Relaxed structures from a DFT study of an adlayer of SiH3 on Si-terminated PtSi(011) (axes b < a < c)

They can include metastable forms and reference structures, such as a clean host or a free molecule. Learned potentials proposed many of the starting structures, and made any amorphous part.

A slab (H18Pt48Si54), relaxed in rev-vdW-DF2 with the first 48 atoms held:
120
Lattice="13.2958 0 0 -5.9615 11.8844 0 0 0 25" pbc="T T F"
Si 6.135 1.099 6
Si 12.101 1.52 6
Si 1.321 4.07 6
Si 7.286 4.491 6
Si -3.494 7.041 6
Si 2.472 7.462 6
Si 4.988 10.012 6
Si -2.342 10.433 6
Pt 3.877 0.831 6.859
Pt 8.06 2.352 6.859
Pt -0.938 3.802 6.859
Pt 3.245 5.323 6.859
Pt 7.544 6.773 6.859
Pt -1.569 8.294 6.859
Pt 2.729 9.744 6.859
Pt 6.912 11.265 6.859
Pt 10.164 0.376 7.21
Pt 1.167 1.826 7.21
Pt 5.35 3.347 7.21
Pt 9.648 4.797 7.21
Pt 0.535 6.318 7.21
Pt 4.834 7.768 7.21
Pt -4.279 9.289 7.21
Pt 0.019 10.739 7.21
Si 7.906 0.108 8.069
Si 10.422 2.658 8.069
Si 3.091 3.079 8.069
Si 5.607 5.629 8.069
Si -1.723 6.051 8.069
Si 0.793 8.601 8.069
Si 6.758 9.022 8.069
Si -4.021 11.572 8.069
Si 4.608 0.151 9.099
Si 7.124 2.701 9.099
Si -0.206 3.122 9.099
Si 2.31 5.672 9.099
Si 8.275 6.093 9.099
Si -2.505 8.643 9.099
Si 3.461 9.065 9.099
Si 5.977 11.615 9.099
Pt 0.567 0.984 9.958
Pt 4.866 2.433 9.958
Pt 9.049 3.955 9.958
Pt 0.051 5.405 9.958
Pt 4.234 6.926 9.958
Pt 8.533 8.376 9.958
Pt -0.58 9.897 9.958
Pt 3.719 11.347 9.958
Pt 6.939 0.477 10.268
Pt 11.179 1.961 10.269
Pt 2.138 3.44 10.255
Pt 6.371 4.929 10.262
Pt -2.692 6.419 10.263
Pt 1.544 7.911 10.257
Pt 5.798 9.388 10.267
Pt -3.26 10.872 10.266
Si 2.855 1.294 11.113
Si 8.937 1.645 11.089
Si -1.971 4.276 11.09
Si 4.139 4.596 11.096
Si 6.522 7.238 11.092
Si -0.699 7.59 11.115
Si 1.683 10.217 11.098
Si 7.796 10.557 11.097
Si -0.45 1.202 12.287
Si 5.514 1.639 12.289
Si 8.048 4.175 12.299
Si 0.68 4.613 12.284
Si 3.252 7.139 12.29
Si 9.192 7.587 12.305
Si -1.587 10.136 12.292
Si 4.372 10.546 12.293
Pt 1.521 2.423 13.002
Pt 0.904 6.913 13.017
Pt 10.512 0.968 13.063
Pt 5.711 3.939 13.085
Pt 10.02 5.388 13.065
Pt 5.222 8.352 13.059
Pt -3.924 9.895 13.057
Pt 0.389 11.326 13.081
Pt 3.579 0.427 13.211
Pt 7.822 1.891 13.167
Pt -1.264 3.382 13.172
Pt 3.004 4.841 13.155
Pt 7.249 6.356 13.175
Pt -1.799 7.854 13.214
Pt 2.421 9.308 13.152
Pt 6.679 10.804 13.182
Si 1.297 0.179 14.12
Si 3.797 2.706 14.146
Si 9.774 3.129 14.147
Si -1.014 5.694 14.117
Si 4.968 6.102 14.116
Si 7.476 8.66 14.145
Si 0.145 9.075 14.138
Si 2.66 11.623 14.119
Si 0.759 0.763 16.332
H 0.953 4.597 16.346
Si -0.295 5.418 16.334
Si 4.217 6.373 16.325
H 2.876 7.031 16.306
H 4.447 10.217 16.339
Si 3.185 11.018 16.329
H -0.62 1.339 16.377
Si 9.167 3.441 16.408
Si 8.042 8.269 16.405
H -3.813 8.609 16.612
H 7.796 2.901 16.658
H 9.186 4.901 16.717
H 1.749 1.789 16.786
H 7.819 6.837 16.758
H -0.018 6.77 16.912
H 2.062 10.196 16.878
H 4.114 5.03 16.976
H 5.163 7.232 17.1
H 9.333 0.347 17.181
H -1.338 4.732 17.156
H -5.135 11.463 17.24
H 10.144 2.74 17.294
H 7.192 9.123 17.288

A slab (H18Pt48Si54), relaxed in rev-vdW-DF2 with the first 48 atoms held:
120
Lattice="13.2958 0 0 -5.9615 11.8844 0 0 0 25" pbc="T T F"
Si 6.135 1.099 6
Si 12.101 1.52 6
Si 1.321 4.07 6
Si 7.286 4.491 6
Si -3.494 7.041 6
Si 2.472 7.462 6
Si 4.988 10.012 6
Si -2.342 10.433 6
Pt 3.877 0.831 6.859
Pt 8.06 2.352 6.859
Pt -0.938 3.802 6.859
Pt 3.245 5.323 6.859
Pt 7.544 6.773 6.859
Pt -1.569 8.294 6.859
Pt 2.729 9.744 6.859
Pt 6.912 11.265 6.859
Pt 10.164 0.376 7.21
Pt 1.167 1.826 7.21
Pt 5.35 3.347 7.21
Pt 9.648 4.797 7.21
Pt 0.535 6.318 7.21
Pt 4.834 7.768 7.21
Pt -4.279 9.289 7.21
Pt 0.019 10.739 7.21
Si 7.906 0.108 8.069
Si 10.422 2.658 8.069
Si 3.091 3.079 8.069
Si 5.607 5.629 8.069
Si -1.723 6.051 8.069
Si 0.793 8.601 8.069
Si 6.758 9.022 8.069
Si -4.021 11.572 8.069
Si 4.608 0.151 9.099
Si 7.124 2.701 9.099
Si -0.206 3.122 9.099
Si 2.31 5.672 9.099
Si 8.275 6.093 9.099
Si -2.505 8.643 9.099
Si 3.461 9.065 9.099
Si 5.977 11.615 9.099
Pt 0.567 0.984 9.958
Pt 4.866 2.433 9.958
Pt 9.049 3.955 9.958
Pt 0.051 5.405 9.958
Pt 4.234 6.926 9.958
Pt 8.533 8.376 9.958
Pt -0.58 9.897 9.958
Pt 3.719 11.347 9.958
Pt 6.938 0.475 10.267
Pt 11.18 1.963 10.269
Pt 2.137 3.439 10.256
Pt 6.372 4.932 10.265
Pt -2.693 6.418 10.262
Pt 1.546 7.911 10.256
Pt 5.797 9.388 10.271
Pt -3.259 10.874 10.262
Si 2.853 1.294 11.116
Si 8.937 1.644 11.085
Si -1.97 4.275 11.091
Si 4.138 4.598 11.095
Si 6.52 7.24 11.098
Si -0.697 7.59 11.112
Si 1.682 10.217 11.101
Si 7.796 10.557 11.096
Si -0.449 1.202 12.287
Si 5.509 1.638 12.288
Si 8.045 4.177 12.296
Si 0.679 4.611 12.288
Si 3.255 7.143 12.294
Si 9.193 7.587 12.301
Si -1.583 10.138 12.29
Si 4.373 10.545 12.292
Pt 1.522 2.421 13.012
Pt 0.906 6.914 13.013
Pt -3.918 9.898 13.042
Pt 10.512 0.972 13.059
Pt 5.709 3.941 13.085
Pt 10.021 5.386 13.059
Pt 5.221 8.35 13.073
Pt 0.388 11.326 13.083
Pt 3.578 0.43 13.217
Pt 7.815 1.89 13.155
Pt -1.264 3.385 13.178
Pt 3.002 4.843 13.152
Pt 7.247 6.357 13.181
Pt -1.797 7.853 13.21
Pt 2.42 9.313 13.159
Pt 6.678 10.799 13.179
Si 1.292 0.171 14.123
Si 3.798 2.709 14.149
Si 9.765 3.13 14.143
Si -1.014 5.698 14.118
Si 4.969 6.099 14.124
Si 7.49 8.662 14.147
Si 0.143 9.072 14.142
Si 2.663 11.629 14.116
H -0.465 1.766 16.203
H 9.349 7.178 16.237
Si 0.573 0.695 16.305
Si 8.899 3.417 16.325
Si -0.325 5.467 16.349
Si 4.206 6.315 16.335
H 2.893 7.028 16.331
Si 8.395 8.325 16.301
H 4.327 10.047 16.31
Si 3.278 11.11 16.327
H 0.872 4.574 16.412
H 8.249 4.76 16.394
H 7.87 2.37 16.606
H -4.148 9.554 16.698
H 4.035 4.947 16.916
H 0.03 6.825 16.867
H 9.798 0.437 17.003
H 7.301 11.392 16.98
H 1.733 1.193 17.108
H 2.079 10.624 17.078
H -1.418 4.887 17.186
H 5.181 7.09 17.159
H 7.342 8.043 17.323
H 9.977 3.327 17.356

A slab (H18Pt48Si54), relaxed in rev-vdW-DF2 with the first 48 atoms held:
120
Lattice="13.2958 0 0 -5.9615 11.8844 0 0 0 25" pbc="T T F"
Si 6.135 1.099 6
Si 12.101 1.52 6
Si 1.321 4.07 6
Si 7.286 4.491 6
Si -3.494 7.041 6
Si 2.472 7.462 6
Si 4.988 10.012 6
Si -2.342 10.433 6
Pt 3.877 0.831 6.859
Pt 8.06 2.352 6.859
Pt -0.938 3.802 6.859
Pt 3.245 5.323 6.859
Pt 7.544 6.773 6.859
Pt -1.569 8.294 6.859
Pt 2.729 9.744 6.859
Pt 6.912 11.265 6.859
Pt 10.164 0.376 7.21
Pt 1.167 1.826 7.21
Pt 5.35 3.347 7.21
Pt 9.648 4.797 7.21
Pt 0.535 6.318 7.21
Pt 4.834 7.768 7.21
Pt -4.279 9.289 7.21
Pt 0.019 10.739 7.21
Si 7.906 0.108 8.069
Si 10.422 2.658 8.069
Si 3.091 3.079 8.069
Si 5.607 5.629 8.069
Si -1.723 6.051 8.069
Si 0.793 8.601 8.069
Si 6.758 9.022 8.069
Si -4.021 11.572 8.069
Si 4.608 0.151 9.099
Si 7.124 2.701 9.099
Si -0.206 3.122 9.099
Si 2.31 5.672 9.099
Si 8.275 6.093 9.099
Si -2.505 8.643 9.099
Si 3.461 9.065 9.099
Si 5.977 11.615 9.099
Pt 0.567 0.984 9.958
Pt 4.866 2.433 9.958
Pt 9.049 3.955 9.958
Pt 0.051 5.405 9.958
Pt 4.234 6.926 9.958
Pt 8.533 8.376 9.958
Pt -0.58 9.897 9.958
Pt 3.719 11.347 9.958
Pt 6.946 0.469 10.266
Pt 11.189 1.96 10.262
Pt 2.125 3.445 10.261
Pt 6.363 4.938 10.26
Pt -2.683 6.412 10.266
Pt 1.56 7.902 10.261
Pt 5.792 9.387 10.261
Pt -3.266 10.88 10.26
Si 2.833 1.301 11.103
Si 8.948 1.641 11.084
Si -1.959 4.266 11.091
Si 4.121 4.615 11.115
Si 6.5 7.243 11.103
Si -0.681 7.583 11.084
Si 1.708 10.208 11.091
Si 7.788 10.558 11.115
Si -0.416 1.205 12.284
Si 5.529 1.617 12.285
Si 8.076 4.159 12.295
Si 0.724 4.6 12.302
Si 3.251 7.147 12.284
Si 9.197 7.559 12.285
Si -1.553 10.101 12.295
Si 4.391 10.543 12.302
Pt 10.535 0.968 13.04
Pt 5.735 3.928 13.015
Pt 0.907 6.91 13.04
Pt -3.894 9.87 13.015
Pt 1.553 2.41 13.085
Pt 10.04 5.365 13.068
Pt 5.22 8.352 13.085
Pt 0.411 11.307 13.068
Pt 3.578 0.395 13.167
Pt 7.838 1.866 13.163
Pt -1.229 3.382 13.171
Pt 3.025 4.875 13.218
Pt 7.245 6.337 13.167
Pt -1.791 7.808 13.163
Pt 2.438 9.324 13.171
Pt 6.692 10.818 13.218
Si 1.303 0.147 14.146
Si 3.825 2.718 14.109
Si 9.793 3.114 14.133
Si -0.981 5.679 14.139
Si 4.97 6.089 14.146
Si 7.492 8.66 14.109
Si 0.164 9.056 14.133
Si 2.686 11.622 14.138
Si 8.964 3.432 16.318
H 8.043 4.608 16.295
Si -0.661 9.375 16.319
H -1.581 10.551 16.297
Si 4.368 2.356 16.361
Si -0.249 5.328 16.356
Si 8.037 8.297 16.361
Si 3.42 11.274 16.356
H 5.526 1.417 16.464
H 0.412 3.991 16.456
H 9.195 7.36 16.462
H 4.08 9.938 16.458
H 10.373 0.451 16.709
H 0.743 6.389 16.712
H 8.195 2.229 16.762
H -1.429 8.173 16.766
H 4.729 3.665 16.99
H 8.396 9.606 16.991
H 3.185 1.766 17.061
H 6.855 7.705 17.061
H 10.075 3.679 17.287
H -1.396 5.39 17.312
H 0.452 9.623 17.286
H 2.273 11.338 17.312

A slab (H24Pt48Si56), relaxed in rev-vdW-DF2 with the first 48 atoms held:
128
Lattice="13.2958 0 0 -5.9615 11.8844 0 0 0 25" pbc="T T F"
Si 6.135 1.099 6
Si 12.101 1.52 6
Si 1.321 4.07 6
Si 7.286 4.491 6
Si -3.494 7.041 6
Si 2.472 7.462 6
Si 4.988 10.012 6
Si -2.342 10.433 6
Pt 3.877 0.831 6.859
Pt 8.06 2.352 6.859
Pt -0.938 3.802 6.859
Pt 3.245 5.323 6.859
Pt 7.544 6.773 6.859
Pt -1.569 8.294 6.859
Pt 2.729 9.744 6.859
Pt 6.912 11.265 6.859
Pt 10.164 0.376 7.21
Pt 1.167 1.826 7.21
Pt 5.35 3.347 7.21
Pt 9.648 4.797 7.21
Pt 0.535 6.318 7.21
Pt 4.834 7.768 7.21
Pt -4.279 9.289 7.21
Pt 0.019 10.739 7.21
Si 7.906 0.108 8.069
Si 10.422 2.658 8.069
Si 3.091 3.079 8.069
Si 5.607 5.629 8.069
Si -1.723 6.051 8.069
Si 0.793 8.601 8.069
Si 6.758 9.022 8.069
Si -4.021 11.572 8.069
Si 4.608 0.151 9.099
Si 7.124 2.701 9.099
Si -0.206 3.122 9.099
Si 2.31 5.672 9.099
Si 8.275 6.093 9.099
Si -2.505 8.643 9.099
Si 3.461 9.065 9.099
Si 5.977 11.615 9.099
Pt 0.567 0.984 9.958
Pt 4.866 2.433 9.958
Pt 9.049 3.955 9.958
Pt 0.051 5.405 9.958
Pt 4.234 6.926 9.958
Pt 8.533 8.376 9.958
Pt -0.58 9.897 9.958
Pt 3.719 11.347 9.958
Pt 6.938 0.471 10.263
Pt 11.184 1.96 10.261
Pt 2.123 3.442 10.263
Pt 6.369 4.932 10.261
Pt -2.691 6.414 10.263
Pt 1.555 7.903 10.261
Pt 5.79 9.385 10.263
Pt -3.26 10.874 10.261
Si 2.846 1.298 11.094
Si 8.939 1.641 11.085
Si -1.969 4.269 11.093
Si 4.125 4.612 11.085
Si 6.513 7.24 11.093
Si -0.689 7.584 11.085
Si 1.699 10.211 11.093
Si 7.792 10.555 11.085
Si -0.433 1.199 12.293
Si 5.503 1.631 12.293
Si 8.049 4.17 12.293
Si 0.688 4.603 12.292
Si 3.235 7.141 12.293
Si 9.17 7.574 12.292
Si -1.58 10.112 12.293
Si 4.356 10.545 12.292
Pt 10.518 0.972 13.042
Pt 5.704 3.943 13.042
Pt 0.89 6.914 13.042
Pt -3.925 9.886 13.042
Pt 1.537 2.402 13.06
Pt 10.019 5.374 13.06
Pt 5.205 8.345 13.059
Pt 0.39 11.316 13.06
Pt 3.566 0.407 13.176
Pt 7.812 1.88 13.157
Pt -1.249 3.378 13.176
Pt 2.997 4.851 13.157
Pt 7.232 6.349 13.175
Pt -1.817 7.822 13.158
Pt 2.418 9.32 13.175
Pt 6.665 10.794 13.158
Si 1.288 0.151 14.128
Si 3.807 2.716 14.125
Si 9.768 3.122 14.128
Si -1.007 5.687 14.125
Si 4.954 6.093 14.127
Si 7.475 8.658 14.125
Si 0.14 9.064 14.128
Si 2.66 11.629 14.125
Si 0.466 0.442 16.322
H -0.38 1.674 16.334
Si 4.572 2.386 16.331
Si 8.939 3.416 16.318
H 8.091 4.646 16.322
Si -0.243 5.35 16.33
Si 4.13 6.394 16.319
H 3.29 7.63 16.323
Si 8.247 8.319 16.326
Si -0.674 9.359 16.324
H -1.509 10.598 16.339
Si 3.432 11.298 16.328
H 5.44 1.172 16.365
H 0.623 4.133 16.36
H 9.11 7.1 16.352
H 4.301 10.084 16.357
H 10.211 0.596 16.738
H 8.091 2.251 16.714
H 5.388 3.57 16.742
H 3.276 5.235 16.718
H 0.577 6.53 16.745
H -1.531 8.201 16.721
H -4.225 9.497 16.739
H 6.953 11.161 16.718
H 1.58 0.585 17.309
H 3.436 2.221 17.288
H 10.048 3.564 17.309
H -1.379 5.184 17.287
H 5.242 6.537 17.307
H 7.115 8.154 17.288
H 0.444 9.492 17.307
H 2.3 11.131 17.29

A slab (H24Pt48Si56), relaxed in rev-vdW-DF2 with the first 48 atoms held:
128
Lattice="13.2958 0 0 -5.9615 11.8844 0 0 0 25" pbc="T T F"
Si 6.135 1.099 6
Si 12.101 1.52 6
Si 1.321 4.07 6
Si 7.286 4.491 6
Si -3.494 7.041 6
Si 2.472 7.462 6
Si 4.988 10.012 6
Si -2.342 10.433 6
Pt 3.877 0.831 6.859
Pt 8.06 2.352 6.859
Pt -0.938 3.802 6.859
Pt 3.245 5.323 6.859
Pt 7.544 6.773 6.859
Pt -1.569 8.294 6.859
Pt 2.729 9.744 6.859
Pt 6.912 11.265 6.859
Pt 10.164 0.376 7.21
Pt 1.167 1.826 7.21
Pt 5.35 3.347 7.21
Pt 9.648 4.797 7.21
Pt 0.535 6.318 7.21
Pt 4.834 7.768 7.21
Pt -4.279 9.289 7.21
Pt 0.019 10.739 7.21
Si 7.906 0.108 8.069
Si 10.422 2.658 8.069
Si 3.091 3.079 8.069
Si 5.607 5.629 8.069
Si -1.723 6.051 8.069
Si 0.793 8.601 8.069
Si 6.758 9.022 8.069
Si -4.021 11.572 8.069
Si 4.608 0.151 9.099
Si 7.124 2.701 9.099
Si -0.206 3.122 9.099
Si 2.31 5.672 9.099
Si 8.275 6.093 9.099
Si -2.505 8.643 9.099
Si 3.461 9.065 9.099
Si 5.977 11.615 9.099
Pt 0.567 0.984 9.958
Pt 4.866 2.433 9.958
Pt 9.049 3.955 9.958
Pt 0.051 5.405 9.958
Pt 4.234 6.926 9.958
Pt 8.533 8.376 9.958
Pt -0.58 9.897 9.958
Pt 3.719 11.347 9.958
Pt 6.937 0.471 10.263
Pt 11.184 1.96 10.261
Pt 2.123 3.442 10.263
Pt 6.369 4.931 10.261
Pt -2.691 6.414 10.263
Pt 1.555 7.903 10.261
Pt 5.79 9.385 10.263
Pt -3.26 10.874 10.261
Si 2.846 1.298 11.093
Si 8.939 1.641 11.085
Si -1.969 4.269 11.093
Si 4.125 4.612 11.084
Si 6.513 7.24 11.093
Si -0.69 7.584 11.085
Si 1.699 10.211 11.093
Si 7.792 10.555 11.085
Si -0.433 1.198 12.293
Si 5.502 1.631 12.293
Si 8.049 4.17 12.293
Si 0.688 4.603 12.292
Si 3.234 7.141 12.293
Si 9.17 7.574 12.292
Si -1.58 10.111 12.293
Si 4.355 10.545 12.293
Pt 10.518 0.972 13.043
Pt 5.704 3.943 13.042
Pt 0.89 6.914 13.042
Pt -3.925 9.885 13.042
Pt 1.537 2.402 13.059
Pt 10.019 5.374 13.06
Pt 5.204 8.345 13.06
Pt 0.389 11.315 13.06
Pt 3.565 0.406 13.176
Pt 7.811 1.88 13.157
Pt -1.25 3.377 13.175
Pt 2.997 4.851 13.157
Pt 7.232 6.349 13.175
Pt -1.817 7.822 13.158
Pt 2.418 9.32 13.176
Pt 6.664 10.793 13.157
Si 1.287 0.151 14.128
Si 3.807 2.716 14.125
Si 9.768 3.122 14.128
Si -1.007 5.686 14.125
Si 4.954 6.093 14.127
Si 7.474 8.658 14.125
Si 0.14 9.063 14.128
Si 2.66 11.629 14.125
Si 0.464 0.444 16.321
H -0.368 1.685 16.335
Si 4.561 2.384 16.333
Si 8.929 3.428 16.314
H 0.667 4.142 16.328
H 8.074 4.653 16.303
Si -0.224 5.341 16.321
Si 4.14 6.389 16.323
H 3.309 7.631 16.339
Si 8.237 8.329 16.331
Si -0.677 9.35 16.325
H -1.507 10.591 16.346
Si 3.417 11.304 16.334
H 5.421 1.164 16.373
H 9.099 7.11 16.369
H 4.281 10.086 16.375
H 10.197 0.601 16.744
H 8.086 2.261 16.716
H 5.384 3.562 16.747
H 3.279 5.233 16.719
H 0.574 6.531 16.745
H -1.538 8.192 16.713
H -4.236 9.509 16.739
H 6.937 11.172 16.711
H 1.577 0.571 17.311
H 3.42 2.228 17.285
H 10.033 3.591 17.308
H -1.348 5.138 17.285
H 5.257 6.516 17.308
H 7.1 8.172 17.289
H 0.44 9.473 17.311
H 2.277 11.145 17.287

A slab (H24Pt48Si56), relaxed in rev-vdW-DF2 with the first 48 atoms held:
128
Lattice="13.2958 0 0 -5.9615 11.8844 0 0 0 25" pbc="T T F"
Si 6.135 1.099 6
Si 12.101 1.52 6
Si 1.321 4.07 6
Si 7.286 4.491 6
Si -3.494 7.041 6
Si 2.472 7.462 6
Si 4.988 10.012 6
Si -2.342 10.433 6
Pt 3.877 0.831 6.859
Pt 8.06 2.352 6.859
Pt -0.938 3.802 6.859
Pt 3.245 5.323 6.859
Pt 7.544 6.773 6.859
Pt -1.569 8.294 6.859
Pt 2.729 9.744 6.859
Pt 6.912 11.265 6.859
Pt 10.164 0.376 7.21
Pt 1.167 1.826 7.21
Pt 5.35 3.347 7.21
Pt 9.648 4.797 7.21
Pt 0.535 6.318 7.21
Pt 4.834 7.768 7.21
Pt -4.279 9.289 7.21
Pt 0.019 10.739 7.21
Si 7.906 0.108 8.069
Si 10.422 2.658 8.069
Si 3.091 3.079 8.069
Si 5.607 5.629 8.069
Si -1.723 6.051 8.069
Si 0.793 8.601 8.069
Si 6.758 9.022 8.069
Si -4.021 11.572 8.069
Si 4.608 0.151 9.099
Si 7.124 2.701 9.099
Si -0.206 3.122 9.099
Si 2.31 5.672 9.099
Si 8.275 6.093 9.099
Si -2.505 8.643 9.099
Si 3.461 9.065 9.099
Si 5.977 11.615 9.099
Pt 0.567 0.984 9.958
Pt 4.866 2.433 9.958
Pt 9.049 3.955 9.958
Pt 0.051 5.405 9.958
Pt 4.234 6.926 9.958
Pt 8.533 8.376 9.958
Pt -0.58 9.897 9.958
Pt 3.719 11.347 9.958
Pt 6.938 0.472 10.262
Pt 11.182 1.958 10.26
Pt 2.124 3.445 10.26
Pt 6.366 4.927 10.262
Pt -2.691 6.414 10.262
Pt 1.553 7.9 10.26
Pt 5.791 9.387 10.26
Pt -3.262 10.869 10.262
Si 2.848 1.297 11.086
Si 8.938 1.641 11.085
Si -1.967 4.268 11.088
Si 4.124 4.612 11.088
Si 6.515 7.239 11.086
Si -0.691 7.583 11.086
Si 1.7 10.211 11.088
Si 7.791 10.554 11.088
Si -0.435 1.196 12.293
Si 5.504 1.632 12.293
Si 8.046 4.166 12.293
Si 0.69 4.604 12.293
Si 3.232 7.138 12.293
Si 9.171 7.575 12.294
Si -1.582 10.108 12.294
Si 4.358 10.546 12.293
Pt 10.516 0.968 13.046
Pt 1.538 2.406 13.046
Pt 0.888 6.91 13.046
Pt 5.205 8.348 13.046
Pt 5.7 3.938 13.055
Pt 10.019 5.375 13.055
Pt -3.929 9.88 13.055
Pt 0.39 11.316 13.055
Pt 3.567 0.4 13.162
Pt 7.814 1.882 13.162
Pt -1.248 3.374 13.168
Pt 3.002 4.854 13.168
Pt 7.235 6.343 13.162
Pt -1.815 7.825 13.162
Pt 2.419 9.316 13.168
Pt 6.669 10.796 13.168
Si 1.294 0.158 14.122
Si 3.796 2.708 14.124
Si 9.773 3.122 14.124
Si -1.013 5.684 14.122
Si 4.961 6.1 14.122
Si 7.463 8.65 14.124
Si 0.145 9.064 14.124
Si 2.655 11.626 14.121
Si 0.764 0.514 16.39
Si 4.297 2.275 16.387
Si 9.158 3.377 16.386
Si -0.47 5.369 16.393
Si 4.433 6.444 16.392
Si 7.96 8.229 16.391
Si -0.452 9.317 16.392
Si 3.214 11.31 16.388
H 12.586 0.406 16.605
H 5.774 2.361 16.59
H 0.071 3.995 16.617
H 8.563 4.732 16.583
H 2.962 6.32 16.613
H -3.861 8.333 16.6
H 3.787 9.947 16.599
H -1.015 10.683 16.605
H 10.189 0.446 16.793
H 3.834 0.908 16.77
H 1.215 1.88 16.792
H 8.15 2.344 16.771
H 0.561 6.37 16.797
H 7.509 6.859 16.777
H 4.871 7.813 16.799
H -1.479 8.303 16.776
H 5.15 5.437 17.233
H -1.692 5.565 17.233
H -4.495 11.386 17.237
H 1.995 11.476 17.237
H 10.359 3.223 17.263
H 3.611 3.275 17.262
H 0.753 9.13 17.258
H 7.258 9.225 17.258

A slab (H24Pt48Si56), relaxed in rev-vdW-DF2 with the first 48 atoms held:
128
Lattice="13.2958 0 0 -5.9615 11.8844 0 0 0 25" pbc="T T F"
Si 6.135 1.099 6
Si 12.101 1.52 6
Si 1.321 4.07 6
Si 7.286 4.491 6
Si -3.494 7.041 6
Si 2.472 7.462 6
Si 4.988 10.012 6
Si -2.342 10.433 6
Pt 3.877 0.831 6.859
Pt 8.06 2.352 6.859
Pt -0.938 3.802 6.859
Pt 3.245 5.323 6.859
Pt 7.544 6.773 6.859
Pt -1.569 8.294 6.859
Pt 2.729 9.744 6.859
Pt 6.912 11.265 6.859
Pt 10.164 0.376 7.21
Pt 1.167 1.826 7.21
Pt 5.35 3.347 7.21
Pt 9.648 4.797 7.21
Pt 0.535 6.318 7.21
Pt 4.834 7.768 7.21
Pt -4.279 9.289 7.21
Pt 0.019 10.739 7.21
Si 7.906 0.108 8.069
Si 10.422 2.658 8.069
Si 3.091 3.079 8.069
Si 5.607 5.629 8.069
Si -1.723 6.051 8.069
Si 0.793 8.601 8.069
Si 6.758 9.022 8.069
Si -4.021 11.572 8.069
Si 4.608 0.151 9.099
Si 7.124 2.701 9.099
Si -0.206 3.122 9.099
Si 2.31 5.672 9.099
Si 8.275 6.093 9.099
Si -2.505 8.643 9.099
Si 3.461 9.065 9.099
Si 5.977 11.615 9.099
Pt 0.567 0.984 9.958
Pt 4.866 2.433 9.958
Pt 9.049 3.955 9.958
Pt 0.051 5.405 9.958
Pt 4.234 6.926 9.958
Pt 8.533 8.376 9.958
Pt -0.58 9.897 9.958
Pt 3.719 11.347 9.958
Pt 6.94 0.476 10.261
Pt 11.18 1.956 10.263
Pt 2.126 3.447 10.261
Pt 6.366 4.927 10.263
Pt -2.689 6.419 10.261
Pt 1.551 7.898 10.263
Pt 5.793 9.39 10.261
Pt -3.263 10.869 10.263
Si 2.847 1.299 11.085
Si 8.939 1.64 11.093
Si -1.968 4.27 11.085
Si 4.125 4.611 11.093
Si 6.514 7.241 11.085
Si -0.69 7.582 11.093
Si 1.699 10.212 11.085
Si 7.792 10.553 11.093
Si -0.435 1.194 12.293
Si 5.506 1.636 12.293
Si 8.046 4.165 12.292
Si 0.691 4.607 12.293
Si 3.232 7.136 12.292
Si 9.173 7.578 12.293
Si -1.583 10.107 12.292
Si 4.359 10.549 12.293
Pt 1.541 2.41 13.042
Pt 10.022 5.381 13.042
Pt 5.208 8.352 13.041
Pt 0.393 11.323 13.042
Pt 10.513 0.966 13.06
Pt 5.699 3.937 13.06
Pt 0.884 6.908 13.06
Pt -3.93 9.879 13.06
Pt 3.565 0.398 13.158
Pt 7.82 1.884 13.175
Pt -1.249 3.369 13.158
Pt 3.006 4.855 13.176
Pt 7.232 6.34 13.157
Pt -1.809 7.826 13.175
Pt 2.418 9.311 13.157
Pt 6.672 10.797 13.175
Si 1.293 0.164 14.125
Si 3.798 2.704 14.128
Si 9.775 3.135 14.125
Si -1.016 5.675 14.128
Si 4.961 6.106 14.125
Si 7.465 8.646 14.128
Si 0.146 9.077 14.125
Si 2.651 11.617 14.127
Si 0.652 0.701 16.329
H 5.913 1.896 16.325
Si 4.434 2.099 16.32
Si 9.138 3.667 16.331
H 1.095 4.883 16.337
Si -0.387 5.074 16.323
Si 4.319 6.644 16.329
H -3.715 7.841 16.326
Si 8.101 8.042 16.32
Si -0.492 9.611 16.331
H 4.763 10.824 16.334
Si 3.282 11.016 16.322
H 12.473 0.931 16.36
H 7.661 3.889 16.368
H 2.844 6.876 16.359
H -1.968 9.836 16.367
H 3.775 0.818 16.717
H 1.341 1.962 16.741
H -1.038 3.788 16.716
H 9.822 4.932 16.741
H 7.443 6.76 16.718
H 5.009 7.905 16.74
H 2.63 9.73 16.716
H 0.194 10.874 16.741
H 8.862 0.187 17.309
H 9.508 2.58 17.287
H 4.065 3.158 17.308
H 4.677 5.556 17.288
H -0.769 6.13 17.309
H -0.124 8.524 17.288
H 7.731 9.101 17.308
H -4.949 11.497 17.288
